Relaxed structures: amorphous SiO2/HfO2 with an oxide layer of 75% Ho and 25% Mo

Each slab has the added oxide between SiO2 below and HfO2 above. Learned potentials melted, quenched and relaxed it. DFT then relaxed only its middle, for up to 12 steps.

A slab (Hf24Ho6Mo2O111Si24), relaxed in r2SCAN:
167
Lattice="10.5 0 0 0 10.5 0 0 0 29" pbc="T T F"
O 1.002 2.716 5.015
O 2.278 7.878 5.036
O 2.104 0.169 5.077
O 9.487 4.816 5.132
O 1.642 5.239 5.143
O 3.65 2.209 5.28
O 10.461 9.365 5.339
Si 2.14 1.703 5.629
Si 0.465 4.179 5.557
Si 1.547 9.244 5.618
O 4.192 6.049 5.722
Si 2.596 6.413 5.741
O 9.032 7.354 5.722
O 7.857 9.764 5.685
O 6.905 5.936 5.78
O 5.622 3.816 5.879
Si 8.516 5.862 5.993
O 6.033 1.217 6.051
Si 4.952 2.414 6.227
Si 9.152 8.893 6.151
Si 5.515 5.344 6.394
Si 6.982 0.121 6.754
O 0.287 3.91 7.147
O 1.738 9.137 7.222
O 2.01 1.713 7.265
O 2.138 6.531 7.296
O 8.753 5.523 7.557
O 6.092 9.52 7.583
O 8.085 0.843 7.737
O 4.447 2.524 7.778
O 9.304 9.105 7.786
O 5.449 5.414 8.03
O 3.814 0.083 8.145
Si 2.284 7.912 8.119
Si 9.769 4.477 8.247
Si 3.244 1.565 8.308
O 3.886 8.082 8.367
Si 4.805 9.402 8.555
Si 8.767 10.22 8.835
O 9.021 3.371 9.137
O 0.137 5.466 9.211
O 1.57 7.987 9.546
Si 5.523 5.112 9.651
O 10.032 0.194 9.761
O 2.815 2.047 9.759
O 7.739 9.535 9.928
O 5.162 9.75 10.06
O 4.412 4.046 10.193
O 6.991 4.623 10.185
O 5.122 6.461 10.437
Si 8.355 3.808 10.57
Si 3.07 3.33 10.709
O 1.77 4.285 10.766
Si 0.454 5.238 10.77
Si 6.472 9.611 10.979
Si 1.704 7.921 11.147
Si 0.022 0.122 11.316
O 8.053 2.493 11.404
O 9.532 4.662 11.352
O 1.04 1.327 11.639
O 0.876 6.587 11.582
O 3.254 7.892 11.652
O 0.896 9.249 11.745
Si 4.791 7.226 11.829
O 6.653 0.411 11.883
O 6.005 8.351 11.908
O 3.183 2.742 12.236
O 9.253 0.289 12.306
Si 7.915 1.265 12.468
Si 1.808 2.08 12.856
O 4.872 6.433 13.223
O 0.818 3.298 13.32
O 7.668 1.777 13.932
O 2.117 1.049 14.054
O 7.018 9.451 14.184
O 8.901 4.445 14.371
O 9.843 8.497 14.408
Ho 1.337 9.396 14.514
Mo 0.03 4.251 14.733
Ho 4.774 4.574 14.804
O 2.872 8.045 14.94
Ho 5.042 8.169 15.036
O 0.58 5.868 15.172
Mo 8.27 8.771 15.212
O 2.805 4.074 15.31
Ho 6.698 1.139 15.742
O 7.448 7.324 15.7
O 5.447 2.967 16.025
O 0.16 3.123 16.12
O 4.757 6.314 16.066
O 5.193 10.112 16.085
Ho 2.231 1.933 16.161
Ho 2.467 6.239 16.343
O 0.941 10.386 16.293
O 8.412 10.158 16.375
O 3.729 1.438 17.73
O 1.401 7.671 17.694
O 3.895 8.283 17.825
O 9.112 1.58 17.913
O 3.797 4.878 17.909
O 6.346 1.341 17.953
O 1.148 1.685 18.039
O 1.171 4.947 17.96
O 6.329 4.873 18.001
O 9.118 4.939 17.952
O 6.381 8.344 18.023
O 9.362 8.371 17.963
Hf 10.205 10.331 17.951
Hf 5.088 3.161 18.15
Hf 5.053 10.023 18.165
Hf 5.114 6.59 18.283
Hf 10.25 3.253 18.36
Hf 10.27 6.594 18.403
Hf 2.433 8.316 19.359
Hf 2.492 1.359 19.491
Hf 7.695 1.414 19.494
Hf 2.485 4.84 19.53
Hf 7.677 4.911 19.496
Hf 7.771 8.448 19.482
O 1.024 10.037 19.608
O 3.561 10.107 19.582
O 8.808 10.209 19.597
O 3.597 3.084 19.666
O 3.587 6.617 19.703
O 8.807 3.183 19.802
O 8.796 6.668 19.803
O 6.274 3.112 19.882
O 6.296 6.604 19.95
O 6.288 10.143 19.907
O 1.032 3.235 19.983
O 1.027 6.644 19.993
O 2.176 1.391 21.6
O 7.423 1.387 21.588
O 2.179 4.889 21.607
O 7.426 4.894 21.591
O 2.176 8.384 21.6
O 7.424 8.386 21.595
O 4.896 1.38 21.788
O 10.152 1.39 21.79
O 4.901 4.883 21.797
O 10.153 4.886 21.794
O 4.9 8.38 21.794
O 10.151 8.387 21.788
Hf 0.769 3.138 22.088
Hf 6.012 3.131 22.072
Hf 0.77 6.637 22.085
Hf 6.018 6.633 22.082
Hf 0.767 10.137 22.08
Hf 6.014 10.132 22.077
Hf 3.432 1.379 23.185
Hf 8.679 1.386 23.174
Hf 3.435 4.88 23.19
Hf 8.679 4.886 23.177
Hf 3.432 8.378 23.185
Hf 8.682 8.387 23.177
O 7.387 3.139 23.54
O 7.388 10.142 23.546
O 2.14 3.131 23.563
O 4.583 3.126 23.607
O 9.827 3.135 23.609
O 2.14 6.638 23.562
O 4.583 6.628 23.612
O 7.389 6.638 23.556
O 9.829 6.638 23.603
O 2.14 10.136 23.551
O 4.583 10.129 23.61
O 9.829 10.137 23.603

A slab (Hf24Ho6Mo2O111Si24), relaxed in r2SCAN:
167
Lattice="10.5 0 0 0 10.5 0 0 0 30" pbc="T T F"
O 3.56 4.599 5.398
O 1.228 3.155 5.601
O 5.62 2.829 5.724
O 6.222 5.467 5.652
O 1.014 5.761 5.75
O 0.452 0.403 5.995
Si 5.069 4.354 6.044
Si 2.032 4.522 6.049
O 6.392 0.08 6.109
O 8.871 6.285 6.065
O 6.923 8.059 6.173
O 0.21 8.219 6.255
Si 7.275 6.494 6.407
Si 0.953 1.858 6.561
Si 10.4 6.647 6.552
Si 6.131 1.59 6.676
Si 10.399 9.663 6.928
Si 7.186 9.444 6.988
O 8.786 9.761 7.098
O 2.431 1.623 7.171
O 7.603 1.926 7.235
O 10.278 2.245 7.616
O 4.848 4.446 7.651
O 2.263 4.556 7.661
O 5.017 1.381 7.829
O 8.531 4.134 7.991
O 7.056 6.276 7.998
Si 8.781 2.547 8.123
O 0.083 6.417 8.162
Si 3.51 1.493 8.363
O 0.661 9.747 8.373
O 6.623 9.384 8.523
Si 3.548 4.322 8.62
Si 7.683 5.137 8.929
O 3.064 0.186 9.172
O 3.448 2.837 9.268
Si 1.523 10.354 9.608
O 8.718 2.173 9.686
Si 10.251 6.226 9.709
O 6.672 4.359 9.944
O 3.587 5.296 9.904
O 0.587 1.087 10.045
O 8.728 5.791 9.959
Si 7.239 9.535 10.021
O 8.736 10.149 10.039
O 0.658 5.076 10.39
Si 9.515 1.024 10.53
O 10.354 7.576 10.613
O 7.287 8.01 10.566
O 1.801 9.47 10.938
O 6.29 10.343 11.085
Si 3.672 4.986 11.503
Si 6.485 4.416 11.566
O 4.932 4.015 11.838
Si 0.785 4.807 11.994
O 9.54 1.153 12.084
O 6.664 5.935 12.059
Si 7.151 7.437 12.059
O 2.33 4.353 12.166
O 3.928 6.443 12.18
Si 10.148 7.526 12.219
O 7.468 3.497 12.482
Si 1.705 9.555 12.538
O 10.209 3.76 12.551
O 0.48 6.239 12.746
Si 6.227 10.063 12.708
O 8.622 7.532 12.766
O 6.083 8.404 12.851
O 0.248 8.864 12.899
O 2.972 8.777 13.195
O 1.611 0.378 13.445
O 7.562 0.014 13.476
O 5.085 0.406 13.492
Si 8.831 3.741 13.453
Mo 3.94 7.164 13.912
Ho 9.689 0.384 14.016
O 8.73 5.099 14.268
O 8.761 2.452 14.445
Ho 6.569 1.772 14.612
O 2.658 6.376 14.648
O 5.364 6.364 14.64
Ho 3.31 10.411 14.839
O 5.235 3.596 15.085
O 4.42 8.515 15.299
Ho 9.236 6.513 15.749
O 2.266 3.509 15.753
O 10.232 8.464 15.845
O 0.128 0.838 15.988
O 7.273 0.61 16.145
O 4.149 1.536 16.134
Mo 3.929 3.458 16.271
Hf 5.435 7.244 16.569
O 7.249 6.43 16.75
O 2.44 9.735 16.763
O 10.315 5.056 16.904
O 4.265 5.408 16.887
Ho 0.275 2.719 17.005
Hf 0.443 9.733 17.124
O 5.907 9.097 17.778
Hf 7.318 0.214 18.003
O 3.888 3.22 18.13
Ho 3.683 0.414 18.156
O 8.948 2.026 18.153
O 9.113 9.763 18.235
O 1.763 1.503 18.273
O 9.148 7.06 18.413
O 5.707 1.297 18.577
O 5.448 6.829 18.603
O 2.136 6.353 18.694
Hf 0.168 5.66 18.77
Hf 7.389 5.843 18.773
Hf 3.994 5.353 18.98
O 0.699 3.78 19.116
O 6.021 4.42 19.188
O 0.745 9.063 19.193
O 8.861 4.684 19.505
O 3.744 9.211 19.62
Hf 9.171 8.497 19.834
Hf 5.624 8.413 19.912
Hf 2.069 2.565 19.987
Hf 5.414 2.678 19.983
Hf 9.135 2.731 19.959
Hf 2.173 7.955 20.029
O 7.32 9.502 20
O 3.756 1.432 20.41
O 3.587 4.013 20.371
O 7.322 6.986 20.4
O 7.329 1.978 20.492
O 3.912 6.811 20.529
O 0.269 6.923 20.506
O 0.278 1.671 20.568
O 2.052 2.841 22.135
O 5.554 2.844 22.132
O 9.046 2.847 22.136
O 2.068 8.09 22.128
O 5.561 8.093 22.128
O 9.054 8.095 22.134
O 2.057 0.315 22.324
O 5.561 0.318 22.323
O 9.059 0.317 22.326
O 2.06 5.563 22.327
O 5.56 5.565 22.33
O 9.06 5.569 22.337
Hf 0.307 1.431 22.617
Hf 3.808 1.432 22.612
Hf 7.308 1.436 22.615
Hf 0.312 6.678 22.617
Hf 3.812 6.681 22.614
Hf 7.308 6.684 22.62
Hf 2.058 4.094 23.72
Hf 5.557 4.095 23.72
Hf 9.056 4.096 23.724
Hf 2.062 9.343 23.713
Hf 5.561 9.346 23.712
Hf 9.059 9.347 23.718
O 0.302 2.799 24.09
O 3.807 2.801 24.087
O 7.301 2.802 24.093
O 0.312 5.241 24.15
O 3.806 5.244 24.145
O 7.307 5.245 24.149
O 0.317 8.049 24.084
O 3.816 8.052 24.085
O 7.306 8.054 24.092
O 0.31 10.49 24.143
O 3.809 10.494 24.137
O 7.311 10.496 24.14

A slab (Hf24Ho6Mo2O111Si24), relaxed in r2SCAN:
167
Lattice="10.5 0 0 0 10.5 0 0 0 29" pbc="T T F"
O 8.038 7.598 5.063
O 1.297 8.131 5.149
O 9.515 9.741 5.086
O 1.598 0.231 5.313
O 1.614 5.299 5.266
O 8.597 4.931 5.449
O 6.602 9.758 5.542
O 2.584 2.646 5.563
Si 0.568 9.525 5.646
Si 8.099 9.102 5.693
O 4.185 0.449 6.024
Si 8.619 6.443 6.027
Si 1.216 6.733 5.99
Si 2.69 1.112 6.146
O 0.085 3.268 6.061
Si 1.607 3.85 6.071
O 10.165 6.702 6.429
Si 9.147 3.828 6.524
O 7.977 2.748 6.69
Si 5.559 10.349 6.682
O 2.138 6.81 7.325
O 8.351 9.051 7.305
O 0.426 9.484 7.273
O 6.371 1.012 7.429
O 7.773 6.522 7.4
O 2.039 4.202 7.589
O 2.243 1.185 7.715
O 9.152 0.88 7.89
Si 7.746 1.691 7.886
O 5.19 9.317 7.914
O 9.245 4.48 8.033
Si 9.56 9.828 8.06
Si 2.451 5.575 8.337
Si 8.066 5.465 8.581
O 4.051 5.562 8.583
O 6.657 4.666 8.66
Si 2.541 0.652 9.174
O 4.161 0.793 9.38
O 2.209 9.568 9.448
Si 5.17 10.005 9.424
O 7.63 2.116 9.486
Si 5.327 5.204 9.466
O 9.648 9.003 9.503
O 1.634 5.734 9.743
O 8.794 6.301 9.728
O 5.853 6.569 10.186
O 6.507 10.496 10.192
O 1.714 1.484 10.286
O 4.67 4.071 10.381
Si 9.269 7.691 10.4
O 4.524 8.896 10.389
Si 2.975 9.042 10.801
Si 7.068 1.388 10.863
Si 1.51 6.409 11.212
O 2.542 7.62 11.35
O 7.948 8.06 11.279
O 0.011 7.147 11.38
Si 6.669 7.036 11.498
O 6.022 2.376 11.607
Si 2.22 1.234 11.831
Si 4.668 3.239 11.753
O 2.758 10.194 11.903
O 3.461 2.236 11.995
O 7.985 0.987 12.175
O 7.25 5.704 12.151
O 1.903 5.387 12.424
O 5.677 7.828 12.523
O 8.97 3.231 12.74
O 4.473 4.376 12.9
O 1.139 1.487 12.964
Si 8.205 1.988 13.492
Si 3.126 5.043 13.601
O 5.875 0.062 13.661
Hf 7.77 4.712 13.726
O 0.423 9.399 13.736
Mo 6.169 8.925 13.932
Ho 0.332 3.239 13.99
O 9.617 5.298 14.111
Ho 9.786 7.541 14.067
O 7.89 8.677 14.128
O 6.987 2.834 14.259
O 3.605 6.347 14.38
O 2.341 3.95 14.504
O 3.053 10.401 14.594
O 9.204 1.683 14.752
Mo 1.344 10.456 14.849
O 6.905 5.785 15.146
O 5.249 8.473 15.396
O 1.036 1.635 15.599
O 9.471 7.302 16.012
Hf 4.722 6.31 16.135
O 4.603 4.359 16.237
O 1.314 9.422 16.295
Ho 2.901 2.937 16.538
O 4.597 1.459 16.615
Ho 6.265 2.828 16.677
Hf 8.125 6.2 16.838
Ho 3.984 9.867 16.765
Hf 9.663 2.222 17.079
O 8.453 4.166 17.152
O 0.792 3.514 17.254
O 6.264 6.87 17.312
O 3.476 7.363 17.331
O 7.772 1.548 17.631
O 9.953 0.395 17.795
O 2.455 0.489 17.981
Hf 0.88 9.657 18.44
O 3.051 3.982 18.458
O 8.432 7.418 18.468
O 6.209 3.981 18.568
O 0.908 7.636 18.564
O 4.614 9.453 18.827
O 9.784 2.639 19.118
Hf 1.071 3.873 19.253
Hf 2.934 7.324 19.327
Ho 6.314 7.635 19.322
Hf 8.131 3.987 19.443
Hf 8.476 0.506 19.476
O 9.915 5.235 19.466
O 4.587 6.226 19.635
Hf 3.606 0.599 19.655
Hf 4.569 4.114 19.715
O 4.729 2.132 19.821
Hf 9.808 7.257 19.797
O 9.946 9.413 19.842
O 2.248 9.286 20.019
O 7.247 9.525 20.006
O 1.922 2.215 20.095
O 1.92 5.733 20.07
O 7.322 5.759 20.139
O 7.491 2.193 20.157
O 3.36 0.523 21.68
O 8.611 0.523 21.684
O 3.358 4.023 21.682
O 8.61 4.023 21.686
O 3.361 7.523 21.678
O 8.612 7.522 21.684
O 0.832 0.523 21.872
O 6.082 0.523 21.876
O 0.83 4.024 21.876
O 6.08 4.021 21.875
O 0.831 7.524 21.875
O 6.085 7.522 21.875
Hf 1.946 2.274 22.163
Hf 7.198 2.273 22.168
Hf 1.946 5.774 22.162
Hf 7.197 5.771 22.166
Hf 1.948 9.273 22.161
Hf 7.198 9.272 22.166
Hf 4.611 0.521 23.265
Hf 9.863 0.521 23.267
Hf 4.609 4.02 23.266
Hf 9.861 4.022 23.27
Hf 4.611 7.521 23.263
Hf 9.861 7.523 23.268
O 3.315 2.275 23.638
O 8.567 2.275 23.643
O 3.314 5.777 23.637
O 8.565 5.774 23.642
O 3.316 9.276 23.635
O 8.566 9.275 23.641
O 0.508 2.271 23.689
O 5.757 2.272 23.693
O 0.508 5.773 23.691
O 5.755 5.771 23.688
O 0.509 9.273 23.688
O 5.757 9.271 23.688

A slab (Hf24Ho6Mo2O111Si24), relaxed in r2SCAN:
167
Lattice="10.5 0 0 0 10.5 0 0 0 30" pbc="T T F"
O 6.117 7.909 5.547
O 3.55 8.438 5.485
O 8.722 7.001 5.718
O 0.806 8.001 5.68
O 2.307 5.9 5.926
O 5.354 0.035 6.144
Si 2.321 7.546 6.107
O 6.654 5.325 6.187
Si 4.986 8.916 6.172
Si 7.18 6.887 6.277
O 6.625 2.439 6.549
Si 10.06 7.42 6.584
O 7.717 10.283 7.013
Si 6.469 0.862 7.069
O 0.992 3.598 7.12
Si 6.401 3.985 7.13
Si 1.484 5.181 7.175
O 0.138 6.085 7.344
O 9.618 8.591 7.635
O 4.889 4.062 7.7
O 2.421 7.739 7.722
O 7.299 7.582 7.763
O 4.834 8.659 7.778
Si 8.091 9.01 8
O 7.447 4.266 8.329
O 2.571 5.163 8.401
Si 1.266 2.675 8.455
O 0.709 1.144 8.568
O 2.889 2.609 8.646
Si 3.432 8.661 8.572
O 2.777 10.134 8.565
O 6.251 1.048 8.694
Si 3.678 4.028 8.766
O 8.301 9.226 9.541
Si 1.537 0.177 9.556
Si 7.75 5.058 9.745
O 0.833 3.526 9.812
O 7.531 6.666 9.955
O 9.265 4.839 10.093
O 3.107 8.034 10.075
Si 6.401 0.28 10.206
O 0.195 9.981 10.234
O 4.213 4.231 10.259
O 0.978 6.247 10.437
O 6.039 9.12 10.392
O 2.39 0.851 10.743
Si 0.247 4.767 10.722
Si 9.122 9.959 10.729
O 5.213 6.573 10.825
Si 6.493 7.578 10.836
O 7.908 0.629 10.862
O 6.769 4.38 10.868
O 5.173 0.978 10.986
Si 2.133 7.189 11.089
Si 5.297 4.971 11.183
Si 3.714 1.151 11.662
O 2.855 6.14 12.093
O 9.094 9.066 12.057
O 1.583 8.281 12.207
O 0.118 4.549 12.315
O 7.072 7.548 12.362
O 3.572 2.481 12.478
O 0.418 0.172 12.747
O 3.531 10.357 12.713
O 5.008 4.876 12.777
Si 8.359 8.157 13.182
Si 3.928 5.972 13.31
Mo 1.823 9.91 13.257
O 9.385 6.989 13.71
O 4.447 7.364 13.823
Ho 9.178 4.76 13.955
Ho 1.18 6.709 14.429
O 7.714 8.95 14.432
O 1.929 1.09 14.481
Ho 3.242 2.931 14.537
O 3.026 5.271 14.473
O 7.276 4.223 14.715
O 1.744 8.945 14.783
Ho 5.656 8.33 15.225
O 0.105 5.136 15.46
O 5.184 2.628 15.562
O 10.164 10.377 15.635
Si 0.819 0.963 15.735
O 4.342 9.931 15.796
O 0.187 2.428 15.915
Si 6.225 3.871 15.858
O 1.99 7.094 16.367
O 2.583 3.78 16.454
O 5.407 5.152 16.457
Ho 8.604 9.285 16.528
O 7.09 7.612 16.782
O 1.921 0.463 16.862
Hf 3.327 5.617 16.945
O 4.399 7.545 16.929
Hf 2.774 8.938 16.86
Ho 5.142 0.886 17.165
O 7.118 3.303 17.154
Hf 0.665 3.922 17.18
O 7.092 10.488 17.521
Hf 5.999 6.721 18.172
O 1.786 5.319 18.271
O 9.59 4.6 18.383
O 3.877 9.835 18.382
O 3.823 1.959 18.54
O 1.022 2.426 18.622
O 9.194 9.128 18.614
O 1.496 9.2 18.694
Mo 7.792 3.666 18.83
O 4.214 5.779 18.792
Hf 2.11 0.694 18.927
O 8.811 2.186 18.925
O 7.409 5.526 19.001
O 6.083 8.276 19.516
Hf 7.444 9.899 19.475
O 6.315 3.172 19.724
O 5.793 0.427 20.034
Hf 2.519 5.638 20.108
Hf 9.717 5.762 20.24
O 0.788 7.026 20.184
Hf 10.454 8.998 20.179
Hf 4.635 2.251 20.308
Hf 10.348 2.497 20.319
Hf 4.406 9.207 20.256
O 0.653 0.548 20.351
O 0.77 4.328 20.555
O 3.334 0.497 20.725
O 3.442 3.877 20.742
O 8.7 3.927 20.732
O 3.373 7.531 20.708
O 8.829 7.553 20.723
O 8.63 0.23 20.765
O 4.659 2.213 22.388
O 9.908 2.211 22.387
O 4.66 5.702 22.387
O 9.908 5.707 22.386
O 4.662 9.203 22.382
O 9.914 9.205 22.386
O 2.129 2.206 22.578
O 7.379 2.207 22.581
O 2.13 5.705 22.578
O 7.381 5.705 22.583
O 2.134 9.206 22.585
O 7.385 9.204 22.575
Hf 3.246 0.457 22.867
Hf 8.498 0.457 22.863
Hf 3.249 3.957 22.869
Hf 8.498 3.956 22.869
Hf 3.249 7.454 22.865
Hf 8.501 7.455 22.869
Hf 0.66 2.206 23.972
Hf 5.911 2.206 23.974
Hf 0.662 5.705 23.972
Hf 5.911 5.704 23.975
Hf 0.661 9.205 23.974
Hf 5.914 9.203 23.967
O 4.614 0.458 24.338
O 9.862 0.459 24.34
O 4.616 3.963 24.348
O 9.866 3.963 24.345
O 4.618 7.456 24.337
O 9.868 7.458 24.344
O 1.805 0.457 24.396
O 7.056 0.453 24.388
O 1.809 3.953 24.395
O 7.06 3.952 24.399
O 1.811 7.453 24.395
O 7.061 7.457 24.395

A slab (Hf24Ho6Mo2O111Si24), relaxed in r2SCAN:
167
Lattice="10.5 0 0 0 10.5 0 0 0 29" pbc="T T F"
O 10.174 3.996 5.112
O 0.719 6.55 5.18
O 10.313 9.225 5.273
O 7.575 3.194 5.414
O 9.475 1.37 5.504
O 2.319 4.42 5.491
O 6.128 1.006 5.59
Si 0.816 5 5.745
Si 9.132 2.937 5.821
O 4.923 3.544 5.765
Si 0.765 8.012 5.884
O 2.261 8.677 5.944
O 4.152 6.164 6.033
Si 6.217 2.586 6.091
Si 10.264 0.127 6.157
O 5.412 8.695 6.167
O 3.888 0.28 6.344
Si 3.755 4.588 6.264
O 1.303 0.606 6.373
Si 5.433 10.312 6.485
Si 2.505 10.096 6.746
Si 4.936 7.294 6.909
O 0.504 5.069 7.343
O 9.269 3.171 7.425
O 6.242 6.45 7.357
O 0.287 7.834 7.428
O 9.679 10.195 7.62
O 6.409 2.52 7.717
O 3.454 4.271 7.827
O 8.171 8.088 7.778
O 6.099 10.469 7.967
Si 9.75 4.507 8.21
O 4.032 7.667 8.214
Si 9.619 8.668 8.178
O 8.523 5.543 8.336
Si 7.463 6.754 8.349
O 2.544 9.824 8.338
Si 6.594 1.3 8.778
Si 3.359 8.755 9.205
Si 3.202 4.137 9.43
O 8.036 0.954 9.47
O 2.125 2.919 9.664
O 10.199 3.979 9.666
O 9.697 9.186 9.739
O 6.932 6.863 9.842
O 5.516 1.409 10.01
O 4.527 9.515 9.991
O 2.498 5.474 10.063
Si 9.313 0.239 10.21
O 4.648 3.958 10.178
O 2.295 8.047 10.189
O 10.485 1.367 10.322
Si 0.662 2.888 10.407
Si 4.813 0.272 10.937
O 4.514 7.001 10.85
Si 2.913 6.757 10.951
Si 6.07 6.786 11.186
O 3.472 0.589 11.763
Si 4.924 4.01 11.814
O 8.851 10.28 11.768
O 0.833 3.393 11.931
O 5.981 5.339 11.985
O 5.975 10.264 11.983
O 6.844 7.777 12.202
O 3.368 4.066 12.303
O 2.506 6.82 12.515
O 5.637 2.868 12.653
Mo 7.479 9.828 12.895
Si 2.025 3.508 13.065
Si 2.961 0.564 13.342
O 2.214 1.97 13.556
O 4.626 8.186 13.635
Si 3.481 7.043 13.808
O 7.459 0.77 13.923
O 2.137 9.823 13.939
O 4.38 5.735 14.197
Ho 6.378 6.757 14.206
O 7.836 8.74 14.227
O 4.3 0.58 14.255
O 1.779 4.394 14.355
Ho 5.588 2.219 14.678
O 8.177 5.571 14.881
O 2.691 7.376 15.203
Ho 0.804 8.794 15.401
O 7.638 2.93 15.548
Ho 4.358 9.257 15.524
Ho 3.061 5.061 15.893
O 4.7 3.545 16.123
O 10.446 7.062 16.149
O 5.62 7.421 16.101
O 5.952 0.158 16.199
Ho 8.113 0.817 16.188
O 10.091 3.763 16.157
Mo 8.458 4.439 16.172
O 10.087 10.445 16.151
O 7.065 4.799 17.433
O 1.457 8.937 17.584
O 1.607 5.132 17.73
O 4.147 8.961 17.815
O 1.38 1.834 17.92
O 6.739 1.842 17.896
O 9.307 1.794 17.913
O 9.403 5.273 17.929
O 4.327 5.434 17.948
O 4.19 1.763 18.064
Hf 5.383 3.492 18.093
Hf 0.139 7.081 18.057
Hf 5.439 7.283 18.084
O 9.46 8.798 18.135
O 6.689 8.932 18.083
Hf 0.182 0.085 18.17
Hf 0.308 3.525 18.239
Hf 5.551 0.153 18.323
Hf 2.872 5.346 19.444
O 6.922 6.877 19.411
Hf 2.799 8.843 19.402
Hf 2.782 1.803 19.483
Hf 8.049 1.868 19.532
Hf 8.075 5.25 19.502
O 1.707 7.088 19.455
Hf 8.079 8.786 19.526
O 1.679 0.023 19.648
O 1.705 3.605 19.735
O 6.886 3.612 19.696
O 6.958 0.152 19.806
O 4.208 3.62 19.844
O 4.199 0.014 19.939
O 9.474 0.122 19.911
O 9.501 3.547 19.889
O 9.422 6.983 19.925
O 4.206 7.185 19.865
O 3.072 1.833 21.583
O 8.322 1.836 21.588
O 3.063 5.319 21.586
O 8.313 5.32 21.588
O 3.07 8.823 21.585
O 8.322 8.823 21.586
O 0.346 1.825 21.778
O 5.597 1.829 21.78
O 0.34 5.322 21.782
O 5.589 5.328 21.787
O 0.346 8.82 21.774
O 5.592 8.824 21.781
Hf 4.482 0.078 22.069
Hf 9.733 0.072 22.068
Hf 4.476 3.576 22.073
Hf 9.723 3.572 22.073
Hf 4.476 7.075 22.073
Hf 9.728 7.071 22.07
Hf 1.813 1.825 23.166
Hf 7.064 1.828 23.17
Hf 1.808 5.32 23.169
Hf 7.06 5.325 23.173
Hf 1.812 8.82 23.165
Hf 7.062 8.825 23.167
O 3.104 0.076 23.534
O 8.356 0.077 23.534
O 3.1 3.574 23.544
O 8.35 3.576 23.549
O 3.1 7.073 23.541
O 8.352 7.073 23.539
O 0.665 0.07 23.593
O 5.916 0.076 23.596
O 0.658 3.572 23.599
O 5.909 3.576 23.602
O 0.661 7.073 23.598
O 5.911 7.08 23.603
